Relaxed structures from a DFT study of an adlayer of CH3C on N-terminated ε-TaN(10-11)

They can include metastable forms and reference structures, such as a clean host or a free molecule. Learned potentials proposed many of the starting structures, and made any amorphous part.

A slab (C16H24N48Ta48), relaxed in rev-vdW-DF2 with the first 56 atoms held:
136
Lattice="10.7408 0 0 0 10.4199 0 0 0 25" pbc="T T F"
N 3.712 1.023 6
N 9.083 3.628 6
N 3.712 6.233 6
N 9.083 8.838 6
Ta 5.541 0 6.553
Ta 0.17 2.605 6.553
Ta 5.541 5.21 6.553
Ta 0.17 7.815 6.553
Ta 2.224 0 6.961
N 7.594 0.559 6.961
Ta 7.594 2.605 6.961
N 2.224 3.164 6.961
Ta 2.224 5.21 6.961
N 7.594 5.769 6.961
Ta 7.594 7.815 6.961
N 2.224 8.374 6.961
Ta 9.648 0 7.369
Ta 4.277 2.605 7.369
Ta 9.648 5.21 7.369
Ta 4.277 7.815 7.369
N 0.735 1.023 7.922
N 6.106 3.628 7.922
N 0.735 6.233 7.922
N 6.106 8.838 7.922
N 5.292 1.023 8.447
N 10.662 3.628 8.447
N 5.292 6.233 8.447
N 10.662 8.838 8.447
Ta 7.12 0 9
Ta 1.75 2.605 9
Ta 7.12 5.21 9
Ta 1.75 7.815 9
Ta 3.803 0 9.408
N 9.174 0.559 9.408
Ta 9.174 2.605 9.408
N 3.803 3.164 9.408
Ta 3.803 5.21 9.408
N 9.174 5.769 9.408
Ta 9.174 7.815 9.408
N 3.803 8.374 9.408
Ta 0.486 0 9.816
Ta 5.857 2.605 9.816
Ta 0.486 5.21 9.816
Ta 5.857 7.815 9.816
N 2.315 1.023 10.369
N 7.685 3.628 10.369
N 2.315 6.233 10.369
N 7.685 8.838 10.369
N 6.872 1.023 10.894
N 1.501 3.628 10.894
N 6.872 6.233 10.894
N 1.501 8.838 10.894
Ta 8.7 0 11.447
Ta 3.33 2.605 11.447
Ta 8.7 5.21 11.447
Ta 3.33 7.815 11.447
N 0.011 0.556 11.863
Ta 0.005 2.597 11.866
N 5.386 3.163 11.867
Ta 5.375 5.203 11.872
N 0.011 5.766 11.863
Ta 0.005 7.807 11.866
N 5.386 8.373 11.866
Ta 5.375 10.413 11.872
Ta 2.069 0.014 12.258
Ta 7.442 2.623 12.264
Ta 2.069 5.224 12.258
Ta 7.441 7.833 12.264
N 3.91 1.035 12.821
N 9.284 3.64 12.817
N 3.91 6.245 12.822
N 9.284 8.85 12.817
N 8.415 1.013 13.26
N 3.049 3.612 13.262
N 8.415 6.222 13.26
N 3.049 8.822 13.262
Ta 4.903 2.581 13.999
Ta 10.273 5.183 13.995
Ta 4.904 7.791 13.999
Ta 10.273 10.393 13.995
N 1.621 0.557 14.274
N 6.997 3.178 14.288
N 1.621 5.767 14.274
N 6.997 8.388 14.288
Ta 6.932 0.006 14.368
Ta 1.541 2.597 14.37
Ta 6.932 5.215 14.368
Ta 1.541 7.808 14.37
Ta 9.031 2.448 14.712
Ta 3.643 5.054 14.711
Ta 9.031 7.658 14.712
Ta 3.644 10.264 14.71
N 5.343 1.126 15.312
N 10.694 3.739 15.294
N 5.342 6.336 15.312
N 10.694 8.948 15.294
C 8.66 0.485 15.626
C 3.296 3.049 15.616
C 8.659 5.695 15.627
C 3.295 8.259 15.616
C 10.715 2.628 16.111
C 10.713 7.838 16.111
C 5.194 0.057 16.158
C 5.194 5.267 16.159
C 8.893 0.132 17.083
C 3.509 2.718 17.083
C 8.893 5.341 17.083
C 3.508 7.929 17.083
H 9.966 0.086 17.317
H 4.578 2.667 17.337
H 9.966 5.297 17.317
H 4.577 7.876 17.338
H 3.057 1.755 17.382
H 8.456 4.368 17.376
H 3.054 6.967 17.383
H 8.454 9.579 17.377
C 5.604 0.068 17.603
C 0.213 2.708 17.598
C 5.603 5.28 17.604
C 0.213 7.917 17.598
H 3.062 3.484 17.739
H 3.063 8.697 17.738
H 6.258 0.924 17.829
H 8.452 0.882 17.762
H 0.849 3.572 17.849
H 6.255 6.137 17.83
H 8.451 6.09 17.763
H 0.849 8.782 17.848
H 6.134 4.357 17.882
H 6.133 9.564 17.881
H 0.714 1.799 17.961
H 0.714 7.008 17.96
H 10.014 2.809 18.167
H 10.014 8.018 18.168
H 4.718 0.133 18.258
H 4.716 5.342 18.259

A slab (C16H24N48Ta48), relaxed in rev-vdW-DF2 with the first 56 atoms held:
136
Lattice="10.7408 0 0 0 10.4199 0 0 0 25" pbc="T T F"
N 3.712 1.023 6
N 9.083 3.628 6
N 3.712 6.233 6
N 9.083 8.838 6
Ta 5.541 0 6.553
Ta 0.17 2.605 6.553
Ta 5.541 5.21 6.553
Ta 0.17 7.815 6.553
Ta 2.224 0 6.961
N 7.594 0.559 6.961
Ta 7.594 2.605 6.961
N 2.224 3.164 6.961
Ta 2.224 5.21 6.961
N 7.594 5.769 6.961
Ta 7.594 7.815 6.961
N 2.224 8.374 6.961
Ta 9.648 0 7.369
Ta 4.277 2.605 7.369
Ta 9.648 5.21 7.369
Ta 4.277 7.815 7.369
N 0.735 1.023 7.922
N 6.106 3.628 7.922
N 0.735 6.233 7.922
N 6.106 8.838 7.922
N 5.292 1.023 8.447
N 10.662 3.628 8.447
N 5.292 6.233 8.447
N 10.662 8.838 8.447
Ta 7.12 0 9
Ta 1.75 2.605 9
Ta 7.12 5.21 9
Ta 1.75 7.815 9
Ta 3.803 0 9.408
N 9.174 0.559 9.408
Ta 9.174 2.605 9.408
N 3.803 3.164 9.408
Ta 3.803 5.21 9.408
N 9.174 5.769 9.408
Ta 9.174 7.815 9.408
N 3.803 8.374 9.408
Ta 0.486 0 9.816
Ta 5.857 2.605 9.816
Ta 0.486 5.21 9.816
Ta 5.857 7.815 9.816
N 2.315 1.023 10.369
N 7.685 3.628 10.369
N 2.315 6.233 10.369
N 7.685 8.838 10.369
N 6.872 1.023 10.894
N 1.501 3.628 10.894
N 6.872 6.233 10.894
N 1.501 8.838 10.894
Ta 8.7 0 11.447
Ta 3.33 2.605 11.447
Ta 8.7 5.21 11.447
Ta 3.33 7.815 11.447
N 0.016 0.568 11.871
Ta 0.01 2.605 11.873
N 5.38 3.164 11.858
Ta 5.374 5.208 11.872
N 0.015 5.761 11.877
Ta 0.01 7.804 11.869
N 5.388 8.372 11.866
Ta 5.377 10.415 11.873
Ta 7.431 2.617 12.246
Ta 2.068 0.008 12.275
Ta 2.064 5.232 12.262
Ta 7.443 7.83 12.262
N 3.909 1.039 12.826
N 9.278 3.637 12.832
N 3.905 6.252 12.827
N 9.285 8.851 12.821
N 3.073 3.632 13.244
N 8.403 1.02 13.262
N 8.426 6.213 13.259
N 3.05 8.829 13.268
Ta 4.909 2.581 13.992
Ta 10.275 5.189 13.97
Ta 4.915 7.799 13.993
Ta 10.252 10.396 13.982
N 1.63 0.611 14.32
Ta 1.647 2.618 14.325
N 6.967 3.187 14.27
N 1.602 5.726 14.31
N 7.015 8.371 14.284
Ta 6.91 5.238 14.36
Ta 1.541 7.8 14.377
Ta 6.913 10.413 14.368
Ta 8.911 2.522 14.699
Ta 3.67 5.078 14.713
Ta 9.053 7.652 14.699
Ta 3.678 10.255 14.718
N 5.333 1.128 15.285
N 5.35 6.347 15.306
N 10.716 8.947 15.269
N -0.001 3.473 15.366
C 8.75 0.53 15.617
C 3.291 3.087 15.613
C 8.696 5.65 15.608
C 3.3 8.279 15.627
C 5.398 0.002 16.095
C 5.257 5.244 16.137
C 10.73 7.827 16.093
C 10.092 2.976 16.423
C 8.887 0.128 17.073
C 3.473 2.707 17.07
C 8.876 5.45 17.1
C 3.525 7.936 17.089
H 3.021 1.731 17.338
H 4.537 2.649 17.342
H 4.596 7.858 17.325
H 8.394 9.581 17.286
H 9.938 0.011 17.379
H 9.938 5.349 17.377
H 3.053 6.984 17.394
H 8.342 4.567 17.488
C 5.575 0.088 17.593
H 0.569 1.729 17.646
C 5.59 5.271 17.605
C 0.229 7.919 17.582
H 8.423 0.865 17.748
C 0.01 2.682 17.719
H 3.013 3.454 17.742
H 8.499 6.32 17.668
H 6.264 6.106 17.85
H 3.109 8.71 17.756
H 0.885 8.773 17.818
H 6.207 0.951 17.86
H 6.079 4.335 17.914
H 0.737 3.466 17.98
H 0.72 7.008 17.954
H 6.06 9.599 17.977
H 4.619 0.199 18.133
H 4.682 5.378 18.225
H 10.038 8.045 18.16
H 10.017 2.565 18.526

A slab (C18H27N48Ta48), relaxed in rev-vdW-DF2 with the first 56 atoms held:
141
Lattice="10.7408 0 0 0 10.4199 0 0 0 25" pbc="T T F"
N 3.712 1.023 6
N 9.083 3.628 6
N 3.712 6.233 6
N 9.083 8.838 6
Ta 5.541 0 6.553
Ta 0.17 2.605 6.553
Ta 5.541 5.21 6.553
Ta 0.17 7.815 6.553
Ta 2.224 0 6.961
N 7.594 0.559 6.961
Ta 7.594 2.605 6.961
N 2.224 3.164 6.961
Ta 2.224 5.21 6.961
N 7.594 5.769 6.961
Ta 7.594 7.815 6.961
N 2.224 8.374 6.961
Ta 9.648 0 7.369
Ta 4.277 2.605 7.369
Ta 9.648 5.21 7.369
Ta 4.277 7.815 7.369
N 0.735 1.023 7.922
N 6.106 3.628 7.922
N 0.735 6.233 7.922
N 6.106 8.838 7.922
N 5.292 1.023 8.447
N 10.662 3.628 8.447
N 5.292 6.233 8.447
N 10.662 8.838 8.447
Ta 7.12 0 9
Ta 1.75 2.605 9
Ta 7.12 5.21 9
Ta 1.75 7.815 9
Ta 3.803 0 9.408
N 9.174 0.559 9.408
Ta 9.174 2.605 9.408
N 3.803 3.164 9.408
Ta 3.803 5.21 9.408
N 9.174 5.769 9.408
Ta 9.174 7.815 9.408
N 3.803 8.374 9.408
Ta 0.486 0 9.816
Ta 5.857 2.605 9.816
Ta 0.486 5.21 9.816
Ta 5.857 7.815 9.816
N 2.315 1.023 10.369
N 7.685 3.628 10.369
N 2.315 6.233 10.369
N 7.685 8.838 10.369
N 6.872 1.023 10.894
N 1.501 3.628 10.894
N 6.872 6.233 10.894
N 1.501 8.838 10.894
Ta 8.7 0 11.447
Ta 3.33 2.605 11.447
Ta 8.7 5.21 11.447
Ta 3.33 7.815 11.447
N 5.386 3.169 11.831
Ta 5.375 5.211 11.84
N 0.018 5.779 11.845
N 0.014 0.545 11.897
Ta 0.028 2.586 11.853
Ta 10.728 7.825 11.875
N 5.388 8.374 11.895
Ta 5.379 10.412 11.877
Ta 7.452 2.619 12.234
Ta 2.077 5.22 12.239
Ta 7.42 7.813 12.293
Ta 2.054 10.417 12.285
N 3.908 1.025 12.844
N 9.303 3.621 12.771
N 3.888 6.235 12.77
N 9.228 8.838 12.88
N 8.423 1.03 13.276
N 3.078 3.587 13.315
N 8.444 6.22 13.257
N 3.071 8.836 13.265
Ta 5.021 2.614 13.907
Ta 10.345 5.147 13.928
Ta 4.787 7.703 14.001
Ta 10.192 10.388 14.026
N 7.015 3.199 14.232
N 1.581 5.76 14.213
Ta 6.915 5.199 14.325
Ta 1.526 7.821 14.342
N 1.489 0.581 14.383
Ta 1.601 2.65 14.444
N 6.765 8.313 14.369
Ta 6.987 0.029 14.477
Ta 9.001 2.618 14.665
Ta 3.524 5.046 14.716
Ta 3.722 10.311 14.719
Ta 9.135 7.566 14.765
N 0.004 3.535 15.162
N 5.38 1.254 15.301
N 10.697 8.903 15.302
N 5.251 6.207 15.371
C 8.742 5.476 15.555
C 3.301 8.254 15.601
C 7.466 8.624 15.597
C 8.864 0.779 15.664
C 2.171 0.924 15.68
C 5.762 5.22 16.119
C 0.071 7.715 16.068
C 5.292 0.212 16.186
C 2.849 3.964 16.179
C 1.496 0.665 16.998
C 8.942 4.931 16.956
C 7.012 8.164 16.956
H 1.02 10.097 16.989
H 8.465 3.933 17.11
C 3.366 7.92 17.077
H 5.927 8.258 17.072
C 8.997 0.558 17.155
H 10.005 4.807 17.213
H 7.291 7.12 17.162
H 0.731 1.407 17.266
H 2.678 7.098 17.339
H 4.364 7.605 17.411
H 9.579 10.075 17.404
H 8.01 0.452 17.625
C 2.513 3.611 17.572
C 5.555 4.999 17.577
C 0.131 7.644 17.576
C 5.375 0.508 17.66
H 9.488 1.404 17.673
H 1.428 3.443 17.7
H 8.492 5.582 17.727
H 3.083 8.787 17.699
H 7.495 8.785 17.723
H 2.25 0.665 17.8
H 5.562 3.922 17.799
H 6.198 1.207 17.89
H 3.017 2.688 17.905
H 0.459 6.639 17.88
H 4.439 0.993 17.989
H 4.629 5.449 17.958
H 0.841 8.366 18.007
H 6.406 5.442 18.122
H 9.89 7.824 18.05
H 2.801 4.416 18.272
H 5.503 10.022 18.265

A slab (C18H27N48Ta48), relaxed in rev-vdW-DF2 with the first 56 atoms held:
141
Lattice="10.7408 0 0 0 10.4199 0 0 0 25" pbc="T T F"
N 3.712 1.023 6
N 9.083 3.628 6
N 3.712 6.233 6
N 9.083 8.838 6
Ta 5.541 0 6.553
Ta 0.17 2.605 6.553
Ta 5.541 5.21 6.553
Ta 0.17 7.815 6.553
Ta 2.224 0 6.961
N 7.594 0.559 6.961
Ta 7.594 2.605 6.961
N 2.224 3.164 6.961
Ta 2.224 5.21 6.961
N 7.594 5.769 6.961
Ta 7.594 7.815 6.961
N 2.224 8.374 6.961
Ta 9.648 0 7.369
Ta 4.277 2.605 7.369
Ta 9.648 5.21 7.369
Ta 4.277 7.815 7.369
N 0.735 1.023 7.922
N 6.106 3.628 7.922
N 0.735 6.233 7.922
N 6.106 8.838 7.922
N 5.292 1.023 8.447
N 10.662 3.628 8.447
N 5.292 6.233 8.447
N 10.662 8.838 8.447
Ta 7.12 0 9
Ta 1.75 2.605 9
Ta 7.12 5.21 9
Ta 1.75 7.815 9
Ta 3.803 0 9.408
N 9.174 0.559 9.408
Ta 9.174 2.605 9.408
N 3.803 3.164 9.408
Ta 3.803 5.21 9.408
N 9.174 5.769 9.408
Ta 9.174 7.815 9.408
N 3.803 8.374 9.408
Ta 0.486 0 9.816
Ta 5.857 2.605 9.816
Ta 0.486 5.21 9.816
Ta 5.857 7.815 9.816
N 2.315 1.023 10.369
N 7.685 3.628 10.369
N 2.315 6.233 10.369
N 7.685 8.838 10.369
N 6.872 1.023 10.894
N 1.501 3.628 10.894
N 6.872 6.233 10.894
N 1.501 8.838 10.894
Ta 8.7 0 11.447
Ta 3.33 2.605 11.447
Ta 8.7 5.21 11.447
Ta 3.33 7.815 11.447
N 5.386 3.169 11.831
Ta 5.375 5.211 11.84
N 0.017 5.779 11.845
N 0.014 0.545 11.897
Ta 0.028 2.586 11.853
Ta 10.727 7.825 11.875
N 5.388 8.374 11.895
Ta 5.379 10.412 11.877
Ta 7.452 2.62 12.234
Ta 2.077 5.22 12.239
Ta 7.42 7.813 12.293
Ta 2.054 10.417 12.285
N 3.908 1.025 12.844
N 9.303 3.62 12.771
N 3.887 6.235 12.77
N 9.228 8.838 12.88
N 8.422 1.03 13.277
N 3.078 3.587 13.315
N 8.444 6.221 13.257
N 3.07 8.836 13.265
Ta 5.021 2.614 13.907
Ta 10.345 5.147 13.928
Ta 4.787 7.703 14.001
Ta 10.191 10.388 14.026
N 7.014 3.2 14.232
N 1.58 5.76 14.213
Ta 6.914 5.199 14.325
Ta 1.526 7.821 14.342
N 1.489 0.581 14.383
Ta 1.601 2.65 14.444
N 6.764 8.313 14.369
Ta 6.986 0.029 14.477
Ta 9 2.618 14.666
Ta 3.524 5.046 14.715
Ta 3.722 10.312 14.719
Ta 9.136 7.565 14.766
N 0.004 3.535 15.161
N 5.38 1.254 15.301
N 10.697 8.903 15.302
N 5.25 6.206 15.371
C 8.742 5.476 15.555
C 3.301 8.255 15.601
C 7.467 8.622 15.596
C 8.863 0.778 15.664
C 2.17 0.923 15.679
C 5.762 5.22 16.119
C 0.074 7.715 16.067
C 5.294 0.212 16.185
C 2.847 3.963 16.178
C 1.495 0.664 16.997
C 8.942 4.928 16.956
C 7.014 8.162 16.955
H 1.024 10.094 16.989
H 8.469 3.926 17.105
C 3.366 7.923 17.078
H 5.929 8.257 17.072
C 8.995 0.558 17.156
H 10.005 4.808 17.215
H 7.294 7.119 17.161
H 0.726 1.402 17.263
H 2.677 7.103 17.342
H 4.364 7.606 17.412
H 9.58 10.078 17.406
H 8.007 0.449 17.624
C 2.511 3.61 17.57
C 5.552 4.996 17.576
C 0.13 7.644 17.576
C 5.377 0.509 17.659
H 9.481 1.406 17.674
H 1.427 3.44 17.698
H 8.485 5.574 17.728
H 3.086 8.791 17.699
H 7.497 8.784 17.722
H 2.248 0.669 17.8
H 5.564 3.919 17.797
H 6.192 1.218 17.886
H 3.018 2.688 17.904
H 0.458 6.639 17.88
H 4.436 0.982 17.992
H 4.623 5.441 17.956
H 9.888 7.825 18.048
H 0.84 8.365 18.008
H 6.399 5.444 18.124
H 2.798 4.416 18.271
H 5.517 10.024 18.264

A slab (C18H27N48Ta48), relaxed in rev-vdW-DF2 with the first 56 atoms held:
141
Lattice="10.7408 0 0 0 10.4199 0 0 0 25" pbc="T T F"
N 3.712 1.023 6
N 9.083 3.628 6
N 3.712 6.233 6
N 9.083 8.838 6
Ta 5.541 0 6.553
Ta 0.17 2.605 6.553
Ta 5.541 5.21 6.553
Ta 0.17 7.815 6.553
Ta 2.224 0 6.961
N 7.594 0.559 6.961
Ta 7.594 2.605 6.961
N 2.224 3.164 6.961
Ta 2.224 5.21 6.961
N 7.594 5.769 6.961
Ta 7.594 7.815 6.961
N 2.224 8.374 6.961
Ta 9.648 0 7.369
Ta 4.277 2.605 7.369
Ta 9.648 5.21 7.369
Ta 4.277 7.815 7.369
N 0.735 1.023 7.922
N 6.106 3.628 7.922
N 0.735 6.233 7.922
N 6.106 8.838 7.922
N 5.292 1.023 8.447
N 10.662 3.628 8.447
N 5.292 6.233 8.447
N 10.662 8.838 8.447
Ta 7.12 0 9
Ta 1.75 2.605 9
Ta 7.12 5.21 9
Ta 1.75 7.815 9
Ta 3.803 0 9.408
N 9.174 0.559 9.408
Ta 9.174 2.605 9.408
N 3.803 3.164 9.408
Ta 3.803 5.21 9.408
N 9.174 5.769 9.408
Ta 9.174 7.815 9.408
N 3.803 8.374 9.408
Ta 0.486 0 9.816
Ta 5.857 2.605 9.816
Ta 0.486 5.21 9.816
Ta 5.857 7.815 9.816
N 2.315 1.023 10.369
N 7.685 3.628 10.369
N 2.315 6.233 10.369
N 7.685 8.838 10.369
N 6.872 1.023 10.894
N 1.501 3.628 10.894
N 6.872 6.233 10.894
N 1.501 8.838 10.894
Ta 8.7 0 11.447
Ta 3.33 2.605 11.447
Ta 8.7 5.21 11.447
Ta 3.33 7.815 11.447
N 5.386 3.169 11.832
Ta 5.375 5.211 11.84
N 0.018 5.779 11.845
N 0.014 0.545 11.897
Ta 0.028 2.586 11.853
Ta 10.727 7.825 11.875
N 5.388 8.374 11.894
Ta 5.379 10.412 11.877
Ta 7.452 2.62 12.234
Ta 2.078 5.22 12.238
Ta 7.42 7.813 12.293
Ta 2.054 10.417 12.285
N 3.908 1.025 12.844
N 9.303 3.621 12.771
N 3.888 6.235 12.769
N 9.228 8.838 12.88
N 8.423 1.03 13.277
N 3.078 3.587 13.314
N 8.445 6.22 13.257
N 3.07 8.836 13.265
Ta 5.02 2.615 13.907
Ta 10.346 5.146 13.928
Ta 4.787 7.704 14
Ta 10.192 10.388 14.026
N 7.014 3.2 14.232
N 1.581 5.76 14.214
Ta 6.915 5.199 14.325
Ta 1.526 7.821 14.342
N 1.489 0.581 14.382
Ta 1.602 2.65 14.444
N 6.763 8.315 14.367
Ta 6.986 0.03 14.476
Ta 9.001 2.619 14.666
Ta 3.525 5.046 14.715
Ta 3.722 10.312 14.718
Ta 9.137 7.563 14.766
N 0.005 3.534 15.161
N 5.379 1.254 15.3
N 10.698 8.902 15.302
N 5.252 6.207 15.369
C 8.743 5.474 15.554
C 3.302 8.255 15.601
C 7.468 8.622 15.593
C 8.863 0.78 15.664
C 2.171 0.923 15.679
C 5.763 5.223 16.12
C 0.072 7.715 16.068
C 5.295 0.212 16.185
C 2.856 3.958 16.178
C 1.494 0.663 16.997
C 8.944 4.925 16.954
C 7.018 8.162 16.953
H 1.015 10.096 16.984
H 8.471 3.923 17.101
C 3.369 7.925 17.078
H 5.933 8.255 17.072
C 8.995 0.561 17.156
H 10.007 4.805 17.213
H 7.301 7.12 17.159
H 0.73 1.406 17.265
H 2.678 7.108 17.345
H 4.367 7.606 17.409
H 9.575 10.077 17.407
H 8.007 0.458 17.626
C 2.529 3.597 17.57
C 5.555 5.005 17.578
C 0.132 7.645 17.576
C 5.38 0.508 17.659
H 9.488 1.406 17.673
H 1.445 3.433 17.704
H 8.487 5.569 17.728
H 3.093 8.795 17.698
H 7.502 8.785 17.718
H 2.245 0.659 17.8
H 5.562 3.928 17.802
H 6.179 1.235 17.882
H 3.032 2.671 17.895
H 0.459 6.639 17.88
H 4.431 0.958 18
H 4.629 5.456 17.958
H 0.844 8.365 18.007
H 6.405 5.449 18.123
H 9.892 7.827 18.051
H 2.824 4.397 18.274
H 5.545 10.026 18.262

A slab (C18H27N48Ta48), relaxed in rev-vdW-DF2 with the first 56 atoms held:
141
Lattice="10.7408 0 0 0 10.4199 0 0 0 25" pbc="T T F"
N 3.712 1.023 6
N 9.083 3.628 6
N 3.712 6.233 6
N 9.083 8.838 6
Ta 5.541 0 6.553
Ta 0.17 2.605 6.553
Ta 5.541 5.21 6.553
Ta 0.17 7.815 6.553
Ta 2.224 0 6.961
N 7.594 0.559 6.961
Ta 7.594 2.605 6.961
N 2.224 3.164 6.961
Ta 2.224 5.21 6.961
N 7.594 5.769 6.961
Ta 7.594 7.815 6.961
N 2.224 8.374 6.961
Ta 9.648 0 7.369
Ta 4.277 2.605 7.369
Ta 9.648 5.21 7.369
Ta 4.277 7.815 7.369
N 0.735 1.023 7.922
N 6.106 3.628 7.922
N 0.735 6.233 7.922
N 6.106 8.838 7.922
N 5.292 1.023 8.447
N 10.662 3.628 8.447
N 5.292 6.233 8.447
N 10.662 8.838 8.447
Ta 7.12 0 9
Ta 1.75 2.605 9
Ta 7.12 5.21 9
Ta 1.75 7.815 9
Ta 3.803 0 9.408
N 9.174 0.559 9.408
Ta 9.174 2.605 9.408
N 3.803 3.164 9.408
Ta 3.803 5.21 9.408
N 9.174 5.769 9.408
Ta 9.174 7.815 9.408
N 3.803 8.374 9.408
Ta 0.486 0 9.816
Ta 5.857 2.605 9.816
Ta 0.486 5.21 9.816
Ta 5.857 7.815 9.816
N 2.315 1.023 10.369
N 7.685 3.628 10.369
N 2.315 6.233 10.369
N 7.685 8.838 10.369
N 6.872 1.023 10.894
N 1.501 3.628 10.894
N 6.872 6.233 10.894
N 1.501 8.838 10.894
Ta 8.7 0 11.447
Ta 3.33 2.605 11.447
Ta 8.7 5.21 11.447
Ta 3.33 7.815 11.447
N 0.01 0.567 11.846
Ta 5.393 0.005 11.893
Ta 0.013 2.598 11.872
N 5.397 3.171 11.854
Ta 5.376 5.214 11.885
N 0.013 5.762 11.877
Ta 0.015 7.8 11.865
N 5.386 8.384 11.864
Ta 2.054 0.026 12.248
Ta 7.451 2.617 12.259
Ta 2.059 5.211 12.276
Ta 7.432 7.831 12.255
N 3.896 1.032 12.837
N 9.289 3.627 12.823
N 3.893 6.251 12.833
N 9.273 8.826 12.803
N 3.066 8.861 13.231
N 8.407 0.99 13.316
N 3.038 3.611 13.281
N 8.415 6.234 13.265
Ta 4.926 2.604 13.915
Ta 10.3 10.331 13.947
Ta 10.226 5.16 14.004
Ta 4.91 7.819 13.953
N 1.602 0.537 14.315
N 6.976 3.255 14.288
N 1.643 5.786 14.332
Ta 1.666 7.806 14.304
N 6.982 8.383 14.319
Ta 1.549 2.575 14.402
Ta 6.894 5.34 14.391
Ta 6.953 0.087 14.528
Ta 3.679 5.041 14.714
Ta 8.925 7.743 14.698
Ta 3.636 10.326 14.682
Ta 9.034 2.39 14.784
C 6.801 2.193 15.277
N 10.676 3.78 15.327
N 5.304 6.38 15.286
N 0.048 8.674 15.333
C 3.452 2.951 15.616
C 3.33 8.335 15.573
C 9.223 0.459 15.67
C 8.711 5.803 15.654
N 5.117 10.375 16.047
C 0.224 2.725 16.147
C 5.289 5.307 16.168
C 10.194 8.096 16.383
C 6.231 10.169 16.594
C 7.11 2.662 16.673
H 8.224 2.784 16.856
H 6.679 3.649 16.858
C 9.498 0.218 17.128
C 3.631 2.632 17.087
C 8.819 5.566 17.147
C 3.524 8.088 17.054
H 10.582 0.267 17.322
H 4.588 8 17.309
H 3.046 1.743 17.385
H 6.81 1.936 17.436
H 4.678 2.415 17.35
H 3.029 7.168 17.41
H 9.159 9.637 17.443
H 8.21 4.723 17.5
H 9.85 5.35 17.46
H 0.742 6.756 17.451
C 0.316 2.931 17.64
C 0.207 7.713 17.61
H 3.294 3.459 17.736
C 5.411 5.511 17.664
H 8.474 6.442 17.721
H 3.116 8.918 17.659
H 9.015 0.94 17.809
H 0.925 3.83 17.846
H 6.126 6.319 17.896
H 0.957 8.478 17.856
C 6.463 9.808 18.027
H 0.802 2.077 18.129
H 10.078 3.083 18.128
H 4.45 5.773 18.139
H 6.917 8.803 18.07
H 5.761 4.602 18.174
H 7.179 0.066 18.509
H 10.279 7.564 18.467
H 5.521 9.802 18.596

A slab (C20H30N48Ta48), relaxed in rev-vdW-DF2 with the first 56 atoms held:
146
Lattice="10.7408 0 0 0 10.4199 0 0 0 25" pbc="T T F"
N 3.712 1.023 6
N 9.083 3.628 6
N 3.712 6.233 6
N 9.083 8.838 6
Ta 5.541 0 6.553
Ta 0.17 2.605 6.553
Ta 5.541 5.21 6.553
Ta 0.17 7.815 6.553
Ta 2.224 0 6.961
N 7.594 0.559 6.961
Ta 7.594 2.605 6.961
N 2.224 3.164 6.961
Ta 2.224 5.21 6.961
N 7.594 5.769 6.961
Ta 7.594 7.815 6.961
N 2.224 8.374 6.961
Ta 9.648 0 7.369
Ta 4.277 2.605 7.369
Ta 9.648 5.21 7.369
Ta 4.277 7.815 7.369
N 0.735 1.023 7.922
N 6.106 3.628 7.922
N 0.735 6.233 7.922
N 6.106 8.838 7.922
N 5.292 1.023 8.447
N 10.662 3.628 8.447
N 5.292 6.233 8.447
N 10.662 8.838 8.447
Ta 7.12 0 9
Ta 1.75 2.605 9
Ta 7.12 5.21 9
Ta 1.75 7.815 9
Ta 3.803 0 9.408
N 9.174 0.559 9.408
Ta 9.174 2.605 9.408
N 3.803 3.164 9.408
Ta 3.803 5.21 9.408
N 9.174 5.769 9.408
Ta 9.174 7.815 9.408
N 3.803 8.374 9.408
Ta 0.486 0 9.816
Ta 5.857 2.605 9.816
Ta 0.486 5.21 9.816
Ta 5.857 7.815 9.816
N 2.315 1.023 10.369
N 7.685 3.628 10.369
N 2.315 6.233 10.369
N 7.685 8.838 10.369
N 6.872 1.023 10.894
N 1.501 3.628 10.894
N 6.872 6.233 10.894
N 1.501 8.838 10.894
Ta 8.7 0 11.447
Ta 3.33 2.605 11.447
Ta 8.7 5.21 11.447
Ta 3.33 7.815 11.447
N 0.013 0.567 11.843
N 5.398 3.187 11.829
Ta 5.401 -0.001 11.892
Ta 0.018 2.596 11.855
Ta 5.373 5.22 11.876
N 0.014 5.769 11.867
Ta 0.015 7.808 11.866
N 5.384 8.379 11.886
Ta 7.444 2.624 12.24
Ta 2.059 0.008 12.252
Ta 2.063 5.211 12.284
Ta 7.428 7.84 12.252
N 3.905 1.017 12.83
N 9.284 3.631 12.823
N 9.266 8.828 12.81
N 3.89 6.229 12.882
N 8.408 6.244 13.242
N 3.078 8.843 13.248
N 8.409 1.026 13.292
N 3.027 3.603 13.331
Ta 4.954 2.571 13.932
Ta 10.257 5.189 13.939
Ta 10.305 10.342 13.942
Ta 4.901 7.834 13.979
N 1.578 0.477 14.3
N 6.963 3.255 14.292
Ta 1.666 7.826 14.34
N 6.988 8.346 14.325
Ta 1.575 2.524 14.398
Ta 6.982 5.326 14.359
N 1.587 5.772 14.358
Ta 7.047 0.058 14.603
Ta 8.941 2.482 14.688
Ta 3.57 5.052 14.74
Ta 8.949 7.734 14.694
Ta 3.626 10.413 14.735
C 6.786 2.223 15.332
N 10.644 3.633 15.282
N 5.357 6.21 15.284
N 0.042 8.723 15.364
C 3.617 2.154 15.486
C 9.314 0.615 15.643
C 8.737 5.728 15.613
C 3.281 8.38 15.629
N 5.319 10.227 15.946
C 0.783 3.119 16.209
C 10.141 8.158 16.405
C 6.382 10.145 16.621
H 2.925 0.467 16.735
C 5.076 5.929 16.671
C 3.357 1.524 16.82
C 6.66 2.755 16.754
H 6.293 3.794 16.776
C 3.965 5.167 16.865
C 9.614 0.473 17.102
C 8.991 5.413 17.067
C 3.355 8.282 17.138
H 10.691 0.625 17.297
H 2.535 2.01 17.349
H 5.939 2.158 17.324
H 7.606 2.713 17.33
H 10.061 5.367 17.281
H 6.696 7.202 17.267
H 8.56 4.453 17.394
H 9.365 9.866 17.434
H 4.224 1.411 17.489
H 0.772 6.947 17.545
H 3 7.324 17.543
H 4.378 8.44 17.507
H 2.737 9.067 17.61
C 0.576 3.3 17.676
H 8.568 6.181 17.73
C 6 6.483 17.719
C 0.094 7.811 17.68
H 9.055 1.157 17.768
H 10.259 3.161 17.947
H 0.856 4.319 17.994
H 0.715 8.653 18.021
C 6.566 9.986 18.097
C 3.556 4.768 18.246
H 6.588 5.681 18.192
H 1.161 2.597 18.285
H 3.246 3.716 18.291
H 7.247 9.148 18.308
H 7.049 0.464 18.513
H 5.434 6.976 18.524
H 10.12 7.548 18.47
H 2.692 5.359 18.602
H 5.612 9.82 18.621
H 4.362 4.907 18.987
